RaP2O6 (P-31m)

This crystal was modelled from RaAs2O6 (P-31m; itself a constructed crystal) by replacing As by P.

Our DFT code relaxed the cell in r2SCAN, with our DFT code's soft PAW datasets, plane waves to 540 eV, Gaussian smearing of 0.02 eV. That geometry also served for the hybrid HSE06 (our DFT code). A copy was also relaxed with PBEsol (our DFT code) and the machine-learned potential PET-MAD-S 1.6.

Computing times, on virtual CPUs of a shared AMD EPYC server
Method | k-points | One run
r2SCAN (our DFT code) | 6×6×4 | 25 s on 1 CPU
PBEsol (our DFT code) | 6×6×4 | 24 s on 1 CPU
r2SCAN+D3(BJ) (our DFT code) | 6×6×4 | 16 s on 1 CPU
TASK (VASP) | 6×6×4 | not given
revPBE0 (VASP) | 3×3×2 | not given
HSE06 (our DFT code) | 3×3×2 | 50 s on 1 CPU
HSE06+BSE (VASP) | 7×7×5 | not given
PET-MAD-S 1.6 | n/a | under 1 s on 1 CPU
One run is the wall time to compute the 9-atom cell from scratch, at fixed geometry with those k-points, plus any analysis of its bands, orbitals and charges, which differs between methods. The time of a method with +BSE in its name includes its semilocal bands and screening, but not the run whose gap it borrows.

Spin-orbit coupling is left out of the properties listed below, though the crystal holds Ra. The formation energy's elemental references include orthorhombic P.

data_RaP2O6
_symmetry_space_group_name_H-M 'P-31m'
_symmetry_Int_Tables_number 162
_cell_length_a 4.576
_cell_length_b 4.576
_cell_length_c 6.055
_cell_angle_alpha 90
_cell_angle_beta 90
_cell_angle_gamma 120
loop_
_atom_site_label
_atom_site_fract_x
_atom_site_fract_y
_atom_site_fract_z
O1 0 0.3879 0.3412
P1 0.3333 0.6667 0.5
Ra1 0 0 0

Ra has 6 O at 2.72 Å; P has 6 O at 1.71 Å.

Band gap (eV): r2SCAN gives 4.84, HSE06 gives 5.94, PBEsol gives 4.42
Formation energy (eV/atom): r2SCAN gives −2.427, PBEsol gives −2.374
Volume per atom (Å³): r2SCAN gives 12.20, PBEsol gives 12.13, PET-MAD-S 1.6 gives 12.25
Mean static permittivity: r2SCAN gives 10.0, PBEsol gives 10.4
Bulk modulus (GPa): PBEsol gives 142, PET-MAD-S 1.6 gives 130
Harmonic-mean electron mass (m_e): r2SCAN gives 0.512, PBEsol gives 0.484
Mean electronic permittivity: r2SCAN gives 3.12, PBEsol gives 3.34
Shear modulus (GPa): PBEsol gives 76, PET-MAD-S 1.6 gives 67

In r2SCAN the gap is indirect; the valence edge is mainly O p. Excitons were added by the Bethe-Salpeter equation (HSE06+BSE, in VASP), on PBEsol bands moved rigidly to the gap of HSE06. In tests, such excitons' binding energies lay up to 35% above those of published calculations. The ions are held still. In a polar crystal their screening weakens the real binding, at times severalfold if it is well under 1 eV. The equation's k-mesh and limited bands can put its refractive index 5% off, or 10% near the absorption edge. HSE06's gap is often 1 to 3 eV too narrow in a wide-gap crystal, and about 1 eV in a thin film, which puts the excitons too low by as much, and an index up to 15% too high. In HSE06+BSE, the lowest direct exciton's binding energy is 0.59 eV and the mean refractive index at 589 nm is 1.84. The binding energy counts from the smallest direct gap, and that exciton is dark or weak.

At 0 K, r2SCAN finds no imaginary vibration at the zone centre.